Relaxed structures from a DFT study of an O vacancy near the interface of amorphous HfO2 on amorphous In2O3

They can include metastable forms and reference structures, such as a clean host or a free molecule. Learned potentials proposed many of the starting structures, and made any amorphous part.

A reaction's end (H2Hf40In52O157), relaxed in r2SCAN:
251
Lattice="11 0 0 0 11 0 0 0 26.2338" pbc="T T T"
O 7.769 3.636 0
O 9.53 7.149 0.233
Hf 7.7 8.103 0.245
O 5.787 9.342 0.288
Hf 5.676 5.449 0.378
O 10.887 4.58 0.47
In 1.76 5.679 0.488
O 3.956 6.387 0.488
In 9.794 0.235 0.623
O 1.098 0.866 0.587
O 7.714 0.846 0.741
O 2.618 3.764 0.88
O 2.46 9.569 1.038
In 4.053 8.294 1.256
H 3.762 1.846 1.431
In 0.744 2.911 1.423
In 5.795 0.165 1.479
O 6.728 6.959 1.636
O 8.682 9.347 1.653
O 9.905 1.94 1.906
In 10.766 8.324 1.85
O 1.507 7.177 2.043
In 7.899 2.799 2.061
H 4.019 10.975 2.126
O 5.62 4.546 2.156
In 2.125 0.066 2.479
O 6.048 1.911 2.62
In 4.207 3.075 2.722
O 1.025 4.71 2.921
O 8.286 4.595 3.145
O 0.221 10.145 3.113
O 1.45 1.914 3.257
O 4.225 7.566 3.251
In 7.728 9.078 3.441
O 5.879 10.079 3.401
In 6.59 5.877 3.483
In 10.183 5.324 3.618
O 9.948 7.46 3.69
In 2.399 6.4 3.755
In 10.305 1.338 3.92
O 8.247 1.897 4.059
O 3.517 4.505 4.183
In 6.396 0.864 4.601
O 7.182 7.507 4.584
O 2.725 10.51 4.559
O 4.364 1.981 4.65
O 10.443 3.329 4.74
In 1.582 3.564 4.671
In 4.341 9.021 4.789
O 8.065 10.379 5.002
In 0.861 9.554 5.092
O 2.291 7.978 5.248
O 6.444 4.965 5.439
In 8.334 3.531 5.452
O 1.259 5.55 5.56
O 10.791 0.434 5.719
O 9.286 5.442 5.664
In 9.018 7.465 5.734
In 4.828 3.682 5.827
In 3.247 0.841 6.155
O 6.737 2.347 6.21
O 5.167 10.699 6.201
O 1.878 2.54 6.456
O 10.445 8.84 6.511
O 4.671 7.909 6.598
In 9.073 10.506 6.737
In 10.781 4.893 7.045
In 2.636 6.698 6.971
In 6.047 6.325 7.136
O 4.2 5.185 7.228
O 7.621 7.878 7.23
O 9.661 3.058 7.42
In 0.369 1.567 7.541
O 4.255 2.32 7.478
O 1.927 10.868 7.624
In 6.044 1.331 7.871
In 5.755 9.305 7.884
O 1.598 5.004 8.138
O 7.45 10.738 8.118
O 10.104 6.458 8.285
O 10.184 0.082 8.442
In 2.994 3.588 8.54
O 7.302 5.133 8.589
O 1.742 7.668 8.578
In 0.418 9.241 8.615
O 4.735 10.928 9.021
In 8.292 7.133 9.113
O 5.935 7.614 9.117
In 8.7 3.46 9.319
O 1.533 2.146 9.37
In 2.688 0.321 9.61
O 6.648 2.368 9.599
In 0.73 6.052 9.714
O 9.586 8.837 9.708
O 10.463 4.341 9.93
In 8.644 10.784 10.013
O 4.058 4.172 10.188
In 6.047 4.479 10.17
O 1.372 9.966 10.458
O 9.341 1.791 10.633
In 5.603 0.795 10.86
O 6.689 9.98 10.87
In 0.357 2.881 11.076
O 7.923 7.288 11.196
In 5.685 7.987 11.174
O 3.624 1.105 11.341
O 7.849 4.263 11.279
O 3.572 7.425 11.273
O 0.463 7.146 11.448
O 1.667 4.73 11.518
O 5.74 5.878 11.742
In 9.69 8.261 11.824
In 1.997 8.591 11.888
In 3.656 5.411 11.953
O 9.038 10.284 12.072
In 8.282 2.59 12.412
O 6.733 1.196 12.506
O 0.969 1.61 12.742
O 10.226 3.688 12.848
In 7.675 5.837 12.757
In 3.049 2.227 13.011
In 0.229 5.513 12.953
O 4.428 3.713 13.124
O 5.824 8.674 13.198
In 7.189 10.256 13.223
In 10.49 0.01 13.329
O 0.202 9.058 13.294
O 9.499 6.792 13.416
O 3.116 9.104 13.565
O 9.263 1.59 14.01
O 7.196 3.545 14.14
O 1.561 3.994 14.233
O 3.98 6.108 14.167
O 3.642 1.043 14.602
Hf 0.113 2.685 14.602
O 6.712 6.065 14.587
O 0.785 6.496 14.728
Hf 4.517 8.122 14.722
O 8.735 9.319 14.687
Hf 5.379 4.367 14.799
In 2.236 10.468 14.833
O 6.88 0.389 15.141
O 0.49 0.578 15.136
Hf 10.437 8.061 15.132
Hf 2.417 5.55 15.519
Hf 7.917 2.253 15.589
O 9.669 3.685 15.626
O 1.185 8.879 15.726
O 3.572 3.897 15.929
O 6.156 8.473 15.857
O 3.849 9.795 16.09
Hf 4.913 0.661 16.193
O 5.882 2.652 16.232
O 9.228 6.587 16.268
O 3.326 7.225 16.331
Hf 7.139 6.885 16.446
Hf 8.07 10.124 16.484
O 9.111 0.892 16.586
O 0.867 2.479 16.603
O 5.677 5.409 16.704
O 10.05 9.472 16.916
Hf 9.38 4.782 17.267
Hf 0.056 0.789 17.399
O 8.016 3.283 17.445
O 1.703 5.097 17.355
Hf 2.261 8.565 17.384
O 6.236 10.77 17.481
O 3.643 1.214 17.622
Hf 2.545 3.165 17.635
O 7.846 8.423 17.752
O 1.508 10.46 17.875
Hf 6.221 4.033 17.989
O 0.633 7.53 18.103
O 7.635 5.66 18.234
O 4.38 3.48 18.543
O 10.58 4.49 18.776
Hf 9.903 8.666 18.806
O 8.457 10.432 18.831
O 10.054 1.598 19.044
O 1.472 1.715 18.953
Hf 6.554 9.724 19.124
O 3.16 9.104 19.19
Hf 1.179 5.869 19.342
O 5.82 7.885 19.338
Hf 2.903 0.203 19.362
O 3.111 6.338 19.524
O 2.108 3.939 19.62
O 9.026 7.241 19.895
O 4.948 10.774 19.911
Hf 0.213 2.969 20.121
O 6.115 4.502 20.068
Hf 7.122 6.437 20.196
O 10.48 9.95 20.243
Hf 8.92 0.638 20.44
Hf 4.077 3.703 20.511
Hf 4.004 7.718 20.482
O 7.186 1.837 20.605
O 0.472 7.464 20.611
O 3.643 1.743 20.791
O 7.161 10.286 21.073
O 0.261 4.948 21.163
O 1.905 10.796 21.21
O 8.414 5.165 21.263
O 9.559 2.528 21.356
Hf 5.602 0.819 21.539
O 5.456 6.696 21.464
Hf 0.821 9.133 21.702
Hf 7.431 3.532 21.838
Hf 9.876 6.562 21.815
O 3.174 4.768 21.945
O 1.066 2.507 21.983
O 7.773 7.627 21.989
O 2.758 8.12 22.011
O 5.356 2.897 22.141
O 9.303 0.161 22.395
O 9.982 8.556 22.616
O 4.236 10.971 22.743
Hf 2.454 1.113 22.802
Hf 8.03 9.586 22.887
Hf 1.3 4.486 22.987
O 6.434 4.855 23.155
O 0.651 6.507 23.154
Hf 10.2 1.84 23.298
Hf 6.428 6.876 23.354
O 8.174 2.83 23.543
O 6.747 0.391 23.56
Hf 4.424 4.472 23.587
O 6.114 8.904 23.596
O 0.798 0.656 23.842
O 2.993 2.873 23.775
O 1.122 9.077 23.79
O 9.226 6.282 23.876
O 4.501 6.517 23.876
O 10.751 3.7 24.008
Hf 2.583 7.359 23.968
O 2.485 5.269 24.47
Hf 4.994 10.342 24.549
Hf 10.438 7.884 24.66
O 8.531 8.995 24.786
O 3.136 0.5 24.876
O 3.478 8.959 24.93
O 9.331 1.187 25.041
Hf 7.386 1.791 25.127
In 9.363 4.769 25.338
O 6.851 6.583 25.365
O 5.028 3.903 25.45
Hf 1.695 10.193 25.485
O 1.234 7.357 25.571
O 5.454 1.079 25.715
In 3.558 2.349 25.824
O 10.817 9.526 26.19

A reaction's end (H2Hf40In52O157), relaxed in r2SCAN:
251
Lattice="11 0 0 0 11 0 0 0 26.2338" pbc="T T T"
O 10.887 9.48 0.034
O 0.185 4.482 0.211
Hf 7.729 8.111 0.205
O 5.878 9.421 0.169
Hf 5.457 5.578 0.296
O 9.544 7.116 0.257
In 9.918 0.285 0.538
O 1.12 0.75 0.623
O 7.878 0.883 0.647
O 3.739 6.469 0.653
In 1.63 5.874 0.813
O 2.945 3.196 1.123
O 2.845 9.722 1.17
In 6.105 0.166 1.346
H 3.716 0.342 1.332
In 0.823 2.869 1.424
In 4.378 8.322 1.541
O 6.412 7.241 1.646
H 3.94 0.997 1.656
O 8.565 9.349 1.658
O 9.924 1.994 1.845
In 7.9 2.929 1.954
In 10.552 8.376 1.991
O 5.631 4.681 2.064
O 5.922 2 2.297
O 1.321 7.342 2.324
In 1.851 10.945 2.575
O 1.048 4.684 2.699
In 4.256 3.24 2.769
O 8.352 4.802 2.835
O 5.717 10.123 3.148
O 1.364 1.85 3.291
O 0.026 10.138 3.253
In 6.661 5.927 3.432
O 4.139 7.569 3.477
In 7.579 9.073 3.456
In 10.202 5.348 3.682
O 9.627 7.455 3.68
In 10.12 1.318 3.873
O 8.061 2.03 3.922
In 2.33 6.504 3.977
O 3.414 4.553 4.267
In 6.298 0.906 4.546
O 2.683 10.5 4.509
O 4.383 2.025 4.562
O 10.321 3.322 4.605
In 1.478 3.548 4.606
O 6.967 7.561 4.664
O 7.968 10.494 4.906
In 4.279 9.03 4.964
O 6.435 4.921 5.341
O 0.854 5.545 5.254
In 0.859 9.677 5.338
In 8.296 3.504 5.529
O 2.24 8.008 5.538
O 10.642 0.513 5.722
O 9.134 5.45 5.715
In 8.939 7.492 5.732
In 4.785 3.728 5.835
In 3.21 0.899 6.104
O 5.101 10.713 6.113
O 6.7 2.316 6.21
O 1.819 2.575 6.409
O 10.338 8.877 6.556
In 8.959 10.537 6.716
O 4.688 7.954 6.768
In 10.718 4.989 7.058
In 6.124 6.322 7.065
O 4.263 5.238 7.265
In 2.827 6.894 7.281
O 7.599 7.928 7.264
O 4.201 2.353 7.434
O 9.626 3.096 7.371
In 0.302 1.597 7.522
O 1.85 10.845 7.499
In 5.987 1.362 7.884
O 1.631 5.149 8.003
In 5.78 9.306 8.032
O 7.392 10.768 8.129
O 10.116 6.543 8.338
O 10.124 0.097 8.438
In 2.942 3.634 8.512
O 7.328 5.135 8.563
In 0.303 9.236 8.668
O 1.751 7.762 8.805
O 4.677 10.943 8.993
In 8.262 7.141 9.158
O 5.973 7.569 9.195
O 1.523 2.157 9.319
In 8.686 3.454 9.303
In 2.634 0.316 9.563
O 6.608 2.385 9.611
In 0.734 6.045 9.738
O 10.52 4.294 9.791
O 9.515 8.856 9.765
In 8.608 10.809 10.029
In 6.036 4.513 10.136
O 4.035 4.203 10.155
O 1.293 10.036 10.496
O 9.339 1.803 10.639
In 5.566 0.812 10.864
O 6.647 9.991 10.853
In 0.354 2.886 11.054
O 7.867 4.271 11.249
In 5.689 7.965 11.232
O 3.582 1.091 11.32
O 7.913 7.287 11.259
O 3.579 7.409 11.284
O 1.647 4.747 11.484
O 0.441 7.154 11.475
O 5.74 5.842 11.772
In 1.997 8.597 11.838
In 3.651 5.391 11.948
In 9.671 8.268 11.869
O 9.012 10.296 12.098
In 8.271 2.592 12.398
O 6.714 1.204 12.508
O 0.972 1.627 12.728
O 10.231 3.7 12.824
In 7.697 5.801 12.768
In 3.062 2.194 13.006
In 0.239 5.521 12.966
O 4.425 3.693 13.124
O 5.82 8.688 13.232
In 7.178 10.268 13.229
In 10.533 0.043 13.254
O 0.19 9.072 13.318
O 9.511 6.778 13.451
O 3.1 9.06 13.557
O 9.277 1.595 13.994
O 7.214 3.551 14.131
O 1.571 3.995 14.22
O 3.991 6.086 14.178
O 3.65 1.008 14.597
Hf 0.124 2.685 14.586
O 6.722 6.06 14.586
Hf 4.514 8.102 14.73
O 8.696 9.251 14.717
Hf 5.386 4.359 14.787
O 0.799 6.484 14.75
In 2.235 10.429 14.818
O 6.897 0.382 15.142
O 0.503 0.567 15.112
Hf 10.443 8.055 15.127
Hf 2.428 5.534 15.522
Hf 7.941 2.248 15.576
O 9.691 3.686 15.621
O 1.2 8.85 15.747
O 3.586 3.873 15.921
O 6.132 8.437 15.898
O 3.852 9.775 16.09
Hf 4.929 0.639 16.178
O 5.905 2.639 16.222
O 9.26 6.577 16.292
O 3.342 7.198 16.347
Hf 7.157 6.867 16.433
Hf 8.086 10.114 16.477
O 9.133 0.879 16.565
O 0.893 2.463 16.587
O 5.697 5.39 16.7
O 10.075 9.474 16.909
Hf 9.412 4.772 17.271
Hf 0.088 0.754 17.357
O 8.047 3.268 17.438
O 1.736 5.08 17.369
Hf 2.287 8.543 17.394
O 6.247 10.74 17.472
O 3.676 1.192 17.619
Hf 2.575 3.139 17.619
O 7.863 8.4 17.759
O 1.547 10.438 17.87
Hf 6.249 4.014 17.973
O 7.658 5.643 18.233
O 0.663 7.517 18.151
O 4.412 3.458 18.531
O 10.615 4.468 18.783
Hf 9.916 8.641 18.779
O 8.476 10.411 18.805
O 1.513 1.685 18.939
O 10.1 1.555 19.003
Hf 6.576 9.688 19.106
O 3.177 9.052 19.227
Hf 2.935 0.168 19.349
Hf 1.224 5.845 19.36
O 5.849 7.847 19.384
O 2.144 3.906 19.616
O 3.164 6.29 19.567
O 9.096 7.189 19.887
O 4.975 10.736 19.896
Hf 0.257 2.935 20.087
O 6.152 4.482 20.064
Hf 7.167 6.415 20.194
O 10.512 9.888 20.233
Hf 8.957 0.607 20.393
Hf 4.104 3.665 20.491
Hf 4.045 7.673 20.53
O 7.215 1.792 20.552
O 0.554 7.412 20.687
O 3.676 1.704 20.775
O 7.192 10.24 21.05
O 0.314 4.927 21.173
O 1.944 10.749 21.204
O 9.601 2.495 21.284
O 8.455 5.144 21.268
Hf 5.638 0.781 21.512
O 5.51 6.656 21.54
Hf 0.866 9.097 21.726
Hf 7.465 3.493 21.768
Hf 9.919 6.537 21.822
O 3.225 4.745 21.932
O 1.11 2.464 21.964
O 7.84 7.609 21.965
O 5.402 2.859 22.111
O 2.817 8.044 22.087
O 9.351 0.121 22.338
O 10.037 8.534 22.643
O 4.277 10.934 22.728
Hf 2.489 1.056 22.783
Hf 8.071 9.563 22.855
Hf 1.338 4.459 22.989
Hf 10.27 1.796 23.21
O 6.505 4.785 23.163
O 0.628 6.449 23.263
O 8.226 2.737 23.426
Hf 6.586 6.788 23.386
O 6.801 0.315 23.511
Hf 4.478 4.454 23.547
O 6.184 8.821 23.598
O 3.071 2.818 23.742
O 0.851 0.602 23.816
O 1.173 9.025 23.832
O 10.736 3.673 23.907
O 9.161 6.298 23.877
Hf 2.654 7.289 24.042
O 4.646 6.454 24.07
O 2.567 5.225 24.422
Hf 5.061 10.27 24.515
Hf 10.486 7.87 24.68
O 8.587 8.989 24.792
O 3.173 0.42 24.899
O 9.415 1.13 24.937
O 3.545 8.912 24.939
Hf 7.491 1.772 25.027
In 9.467 4.756 25.303
O 6.898 6.527 25.448
O 5.032 3.934 25.457
O 5.531 1.087 25.639
O 1.306 7.404 25.647
Hf 1.813 10.059 25.559
In 3.71 2.27 25.708
O 7.93 3.557 26.094

A reaction's end (H2Hf40In52O157), relaxed in r2SCAN:
251
Lattice="11 0 0 0 11 0 0 0 26.2338" pbc="T T T"
O 10.902 9.509 0.009
Hf 7.718 8.153 0.198
O 5.858 9.479 0.197
Hf 5.524 5.541 0.312
O 9.535 7.169 0.272
O 0.009 4.543 0.384
O 3.833 6.496 0.526
In 9.816 0.227 0.634
O 1.098 0.856 0.61
In 1.789 5.682 0.589
O 7.711 0.879 0.709
H 4.007 1.072 0.921
O 2.728 3.586 1.029
O 2.829 9.783 1.151
In 5.721 0.355 1.263
In 4.304 8.336 1.43
In 0.714 2.889 1.455
O 6.429 7.255 1.625
O 8.654 9.358 1.656
O 9.813 1.98 1.883
In 10.709 8.31 1.896
In 7.835 2.918 1.989
O 5.51 4.668 2.104
O 1.502 7.237 2.082
O 5.949 2.041 2.499
In 2.024 0.163 2.551
H 3.357 1.428 2.685
In 4.121 3.13 2.736
O 0.955 4.734 2.897
O 8.202 4.813 2.906
O 0.186 10.116 3.076
O 5.586 10.239 3.16
In 7.436 9.247 3.305
O 1.109 1.934 3.376
In 6.456 5.99 3.44
O 4.216 7.529 3.413
In 10.081 5.335 3.611
O 10.006 7.45 3.743
In 2.312 6.438 3.808
In 10.092 1.469 3.952
O 8.071 2.131 4.04
O 3.426 4.523 4.224
In 6.264 0.987 4.546
O 7.114 7.642 4.478
O 2.608 10.56 4.605
In 1.478 3.591 4.678
O 4.38 2.039 4.751
O 10.303 3.457 4.801
In 4.167 9.046 4.887
O 7.903 10.536 4.874
In 0.73 9.591 5.07
O 2.184 8.029 5.297
O 6.365 5.04 5.411
In 8.216 3.625 5.582
O 1.202 5.58 5.567
In 8.904 7.551 5.625
O 10.615 0.494 5.703
O 9.149 5.527 5.682
In 4.757 3.747 5.875
In 3.179 0.883 6.186
O 5.064 10.665 6.162
O 6.675 2.391 6.284
O 1.791 2.554 6.451
O 10.306 8.905 6.483
O 4.564 7.91 6.668
In 8.923 10.553 6.677
In 10.702 4.967 7.01
In 2.575 6.729 7.006
In 5.985 6.356 7.173
O 7.544 7.918 7.178
O 4.144 5.212 7.279
In 0.278 1.596 7.541
O 4.167 2.34 7.529
O 9.603 3.129 7.456
O 1.833 10.903 7.641
In 5.97 1.379 7.925
In 5.675 9.338 7.892
O 1.526 5.03 8.134
O 7.359 10.763 8.092
O 10.044 6.468 8.315
O 10.074 0.116 8.407
In 2.921 3.625 8.585
O 7.253 5.15 8.595
O 1.655 7.713 8.58
In 0.352 9.306 8.597
O 4.67 10.949 9.036
In 8.241 7.191 9.083
O 5.93 7.65 9.119
O 1.466 2.173 9.376
In 8.684 3.51 9.366
In 2.63 0.362 9.632
O 6.604 2.377 9.65
In 0.669 6.083 9.711
O 9.543 8.869 9.696
O 10.427 4.387 10.025
In 8.596 10.814 10.01
O 4.024 4.198 10.203
In 6.016 4.479 10.189
O 1.322 9.992 10.467
O 9.316 1.813 10.642
In 5.553 0.814 10.908
O 6.66 10.01 10.858
In 0.34 2.889 11.105
O 7.912 7.314 11.185
O 3.562 7.437 11.247
In 5.668 8.008 11.177
O 7.819 4.264 11.31
O 3.576 1.149 11.362
O 1.666 4.734 11.541
O 0.457 7.162 11.45
O 5.727 5.904 11.734
In 9.685 8.274 11.812
In 1.994 8.606 11.873
In 3.648 5.427 11.974
O 9.038 10.291 12.063
In 8.277 2.589 12.441
O 6.73 1.189 12.526
O 0.955 1.593 12.742
In 7.667 5.871 12.737
O 10.23 3.684 12.888
In 0.218 5.514 12.939
In 3.031 2.268 13.069
O 4.476 3.705 13.116
O 5.843 8.668 13.2
In 7.205 10.252 13.229
O 0.216 9.049 13.295
In 10.506 10.998 13.32
O 9.502 6.794 13.401
O 3.137 9.079 13.552
O 9.283 1.569 14.017
O 7.227 3.501 14.178
O 1.631 3.914 14.219
O 3.981 6.094 14.157
O 3.667 1.019 14.605
Hf 0.136 2.658 14.608
O 6.717 6.034 14.573
O 0.792 6.427 14.738
Hf 4.538 8.098 14.723
O 8.755 9.292 14.668
Hf 5.417 4.326 14.803
In 2.265 10.434 14.833
O 6.92 0.36 15.145
O 0.521 0.548 15.136
Hf 10.461 8.035 15.122
Hf 2.447 5.512 15.521
Hf 7.961 2.215 15.617
O 9.706 3.648 15.655
O 1.231 8.82 15.719
O 3.616 3.865 15.928
O 6.189 8.429 15.851
O 3.886 9.757 16.082
Hf 4.951 0.629 16.188
O 5.923 2.611 16.256
O 9.254 6.54 16.262
O 3.368 7.181 16.339
Hf 7.171 6.84 16.438
Hf 8.109 10.08 16.473
O 9.169 0.836 16.579
O 0.921 2.455 16.601
O 5.725 5.363 16.707
O 10.076 9.366 16.875
Hf 9.422 4.751 17.292
Hf 0.123 0.766 17.387
O 1.766 5.065 17.372
Hf 2.301 8.524 17.391
O 8.068 3.237 17.475
O 6.279 10.726 17.466
O 3.693 1.176 17.624
Hf 2.6 3.129 17.645
O 7.862 8.368 17.753
O 1.559 10.42 17.86
Hf 6.269 3.991 17.998
O 0.69 7.491 18.14
O 7.677 5.622 18.241
O 4.43 3.446 18.553
O 10.639 4.455 18.788
Hf 9.939 8.614 18.786
O 8.521 10.379 18.782
O 1.531 1.673 18.946
O 10.117 1.556 19.019
Hf 6.604 9.662 19.098
O 3.194 9.036 19.215
Hf 2.96 0.15 19.364
Hf 1.243 5.828 19.373
O 5.865 7.828 19.378
O 2.163 3.893 19.634
O 3.183 6.27 19.584
O 9.11 7.17 19.886
O 5.003 10.714 19.888
Hf 0.273 2.924 20.12
O 6.173 4.46 20.08
Hf 7.182 6.396 20.208
O 10.537 9.873 20.226
Hf 8.986 0.58 20.399
Hf 4.124 3.656 20.521
Hf 4.064 7.665 20.53
O 7.248 1.779 20.555
O 0.565 7.398 20.672
O 3.69 1.694 20.776
O 7.246 10.208 21.01
O 0.324 4.899 21.184
O 1.952 10.737 21.199
O 9.619 2.471 21.317
O 8.469 5.12 21.281
Hf 5.684 0.753 21.515
O 5.524 6.635 21.525
Hf 0.886 9.081 21.733
Hf 7.491 3.468 21.794
Hf 9.941 6.517 21.831
O 1.122 2.454 21.985
O 3.239 4.72 21.979
O 7.85 7.574 21.97
O 5.42 2.83 22.127
O 2.83 8.043 22.079
O 9.389 0.098 22.343
O 10.055 8.509 22.636
O 4.291 10.883 22.672
Hf 2.514 1.042 22.79
Hf 8.086 9.544 22.848
Hf 1.355 4.436 23.017
O 6.509 4.753 23.195
O 0.66 6.434 23.23
Hf 10.28 1.763 23.26
O 6.849 0.273 23.393
Hf 6.57 6.771 23.382
O 8.27 2.757 23.47
Hf 4.491 4.4 23.6
O 6.196 8.796 23.602
O 0.857 0.584 23.818
O 3.038 2.817 23.786
O 1.192 9.021 23.836
O 9.2 6.278 23.888
O 10.789 3.638 23.989
O 4.63 6.418 24.016
Hf 2.663 7.301 24.046
O 2.535 5.215 24.51
Hf 5.068 10.277 24.468
Hf 10.499 7.87 24.686
O 3.171 0.409 24.793
O 8.596 9.003 24.783
O 9.408 1.077 24.995
Hf 7.493 1.761 25.047
O 3.547 8.907 24.957
In 9.427 4.729 25.295
O 5.578 1.126 25.367
O 6.924 6.54 25.438
O 4.987 3.907 25.517
O 1.282 7.345 25.617
Hf 1.814 10.121 25.561
In 3.596 2.251 25.798
O 7.869 3.568 26.128

A reaction's end (Hf40In52O157), relaxed in r2SCAN:
249
Lattice="11 0 0 0 11 0 0 0 26.2338" pbc="T T T"
O 10.885 9.628 0.071
Hf 7.654 8.032 0.209
O 9.553 7.185 0.272
O 5.788 9.26 0.273
Hf 5.791 5.262 0.393
O 1.459 1.037 0.51
O 10.972 4.559 0.477
In 1.85 5.639 0.518
In 9.529 0.158 0.621
O 4.049 6.198 0.571
O 7.488 1.179 0.885
O 2.724 3.683 0.962
O 2.812 9.783 1.081
In 4.026 8.13 1.305
In 5.755 0.081 1.371
In 0.754 2.893 1.466
O 8.518 9.46 1.524
O 6.696 6.859 1.615
O 4.102 1.303 1.69
O 9.929 1.832 1.861
In 7.955 3.046 1.939
In 10.89 8.38 1.866
O 1.732 7.302 2.009
O 5.784 4.188 2.161
In 2.221 0.224 2.477
In 3.937 3.118 2.732
O 8.331 4.847 2.897
O 1.009 4.857 2.937
O 0.281 10.265 3.09
O 1.839 2.172 3.203
O 4.333 7.486 3.334
O 5.897 10.197 3.295
In 7.754 9.051 3.384
In 6.55 5.858 3.504
In 10.144 5.455 3.563
O 9.898 7.606 3.598
O 7.836 2.134 3.799
In 2.382 6.458 3.824
In 9.896 1.137 3.879
O 3.465 4.579 4.191
O 10.285 3.2 4.481
O 2.834 10.602 4.478
O 4.706 2.064 4.557
O 7.181 7.532 4.583
In 6.46 0.789 4.687
In 1.387 3.61 4.702
O 8.398 10.573 4.663
In 4.338 9.002 4.829
In 0.904 9.738 5.142
O 2.282 8.081 5.269
In 8.402 3.5 5.537
O 6.548 4.813 5.469
O 9.364 5.48 5.609
O 1.246 5.604 5.593
O 10.814 0.596 5.682
In 4.71 3.83 5.736
In 9.048 7.526 5.766
In 3.372 0.906 6.104
O 5.236 10.657 6.146
O 7.54 1.715 6.383
O 2.02 2.621 6.426
O 10.379 9.005 6.483
O 4.67 7.909 6.65
In 9.001 10.773 6.703
In 2.674 6.79 7.022
In 10.812 5.042 7.138
O 4.22 5.238 7.231
In 6.084 6.304 7.192
O 7.609 7.829 7.235
O 4.464 2.406 7.353
O 9.804 3.175 7.407
In 0.456 1.621 7.525
O 1.992 10.941 7.514
In 6.162 1.334 7.902
In 5.747 9.283 7.954
O 1.679 5.074 8.176
O 7.459 10.614 8.191
O 10.155 6.607 8.331
O 10.204 0.154 8.425
In 3.073 3.605 8.497
O 7.363 5.121 8.612
O 1.754 7.753 8.608
In 0.324 9.239 8.586
O 4.747 10.977 8.975
In 8.294 7.172 9.156
O 5.958 7.575 9.164
O 1.604 2.182 9.348
In 8.762 3.479 9.326
In 2.686 0.306 9.569
O 6.702 2.366 9.634
In 0.817 6.098 9.771
O 9.569 8.875 9.758
O 10.512 4.399 9.92
In 8.671 10.815 10.028
O 4.099 4.152 10.188
In 6.091 4.476 10.198
O 1.347 9.988 10.434
O 9.393 1.823 10.649
In 5.602 0.796 10.865
O 6.649 9.966 10.922
In 0.398 2.92 11.07
O 7.929 7.304 11.244
In 5.682 7.978 11.221
O 3.617 1.046 11.34
O 7.892 4.284 11.305
O 3.571 7.414 11.278
O 1.687 4.756 11.538
O 0.475 7.173 11.495
O 5.752 5.864 11.779
In 9.693 8.283 11.863
In 2.012 8.627 11.868
In 3.676 5.398 11.968
O 9.03 10.311 12.092
In 8.296 2.596 12.42
O 6.74 1.211 12.507
O 0.987 1.633 12.746
In 7.696 5.842 12.787
O 10.247 3.702 12.858
In 3.079 2.181 12.998
In 0.246 5.529 12.985
O 4.419 3.696 13.147
O 5.819 8.656 13.249
In 7.171 10.257 13.221
In 10.515 0.048 13.302
O 0.198 9.088 13.321
O 9.514 6.8 13.45
O 3.107 9.089 13.575
O 9.272 1.6 14.022
O 7.189 3.528 14.162
O 3.985 6.094 14.202
O 1.554 4.019 14.264
O 3.647 1.021 14.61
Hf 0.12 2.698 14.61
O 6.725 6.042 14.616
Hf 4.505 8.114 14.75
O 8.696 9.281 14.7
Hf 5.376 4.354 14.817
O 0.786 6.501 14.773
In 2.226 10.453 14.838
O 6.876 0.382 15.147
O 0.496 0.587 15.143
Hf 10.425 8.061 15.143
Hf 2.415 5.541 15.548
Hf 7.919 2.24 15.599
O 9.668 3.679 15.645
O 1.177 8.876 15.748
O 6.133 8.443 15.905
O 3.568 3.881 15.96
O 3.835 9.785 16.109
Hf 4.906 0.648 16.204
O 5.878 2.635 16.257
O 9.227 6.57 16.305
O 3.319 7.214 16.369
Hf 7.132 6.86 16.465
Hf 8.061 10.107 16.48
O 9.113 0.869 16.591
O 0.861 2.483 16.624
O 5.672 5.383 16.728
O 10.035 9.437 16.91
Hf 9.383 4.764 17.29
Hf 0.056 0.787 17.4
O 1.704 5.087 17.393
Hf 2.242 8.555 17.401
O 8.017 3.263 17.461
O 6.235 10.749 17.478
O 3.63 1.199 17.634
Hf 2.542 3.154 17.657
O 7.839 8.4 17.777
O 1.49 10.449 17.898
Hf 6.213 3.999 18.003
O 0.627 7.516 18.149
O 7.626 5.631 18.258
O 4.374 3.456 18.581
O 10.574 4.467 18.814
Hf 9.873 8.639 18.795
O 8.453 10.414 18.825
O 1.466 1.702 18.968
O 10.051 1.567 19.062
Hf 6.548 9.697 19.116
O 3.142 9.077 19.216
Hf 2.894 0.186 19.37
Hf 1.176 5.842 19.375
O 5.816 7.857 19.362
O 3.114 6.292 19.582
O 2.099 3.913 19.66
O 9.042 7.196 19.911
O 4.947 10.76 19.886
Hf 0.205 2.938 20.146
O 6.123 4.457 20.099
Hf 7.127 6.408 20.201
O 10.454 9.892 20.26
Hf 8.92 0.592 20.445
Hf 4.06 3.672 20.547
Hf 3.998 7.699 20.5
O 7.181 1.788 20.587
O 0.491 7.407 20.671
O 3.607 1.712 20.813
O 7.165 10.223 21.065
O 0.251 4.901 21.218
O 1.862 10.767 21.212
O 8.406 5.131 21.294
O 9.546 2.479 21.38
Hf 5.6 0.768 21.539
O 5.445 6.649 21.469
Hf 0.809 9.1 21.72
Hf 7.404 3.489 21.801
Hf 9.88 6.524 21.835
O 1.036 2.464 22.019
O 3.154 4.697 22.015
O 7.774 7.568 22.006
O 2.758 8.09 22.043
O 5.336 2.822 22.162
O 9.297 0.11 22.41
O 9.985 8.518 22.636
O 4.219 10.844 22.66
Hf 2.429 1.055 22.802
Hf 8.025 9.528 22.885
Hf 1.286 4.413 23.036
O 6.391 4.769 23.169
O 0.658 6.459 23.214
Hf 10.148 1.782 23.326
Hf 6.395 6.78 23.337
O 6.723 0.338 23.487
O 8.125 2.776 23.513
O 6.144 8.813 23.613
Hf 4.388 4.364 23.666
O 2.94 2.803 23.842
O 1.118 9.06 23.827
O 0.757 0.634 23.885
O 9.244 6.292 23.905
O 4.472 6.43 23.898
O 10.707 3.643 24.041
Hf 2.567 7.298 23.976
Hf 4.972 10.241 24.468
O 2.46 5.207 24.551
O 3.143 0.386 24.737
Hf 10.451 7.879 24.683
O 8.565 9.002 24.815
O 3.469 8.862 24.965
O 9.148 1.133 25.075
Hf 7.241 1.849 25.065
In 9.436 4.807 25.355
O 6.842 6.495 25.35
O 5.076 3.7 25.477
Hf 1.756 10.166 25.531
O 5.433 0.939 25.576
O 1.246 7.362 25.631
In 3.455 2.119 25.934
O 7.755 3.777 26.145
